Relaxed crystal structures

Fe3GaSb2 (P6/mmm), relaxed in r2SCAN:
{"group": "P6/mmm", "cell": {"a": 5.223, "c": 4.486}, "sites": [["Fe", "3f", 0.5, 0, 0], ["Ga", "1a", 0, 0, 0], ["Sb", "2d", "1/3", "2/3", 0.5]]}
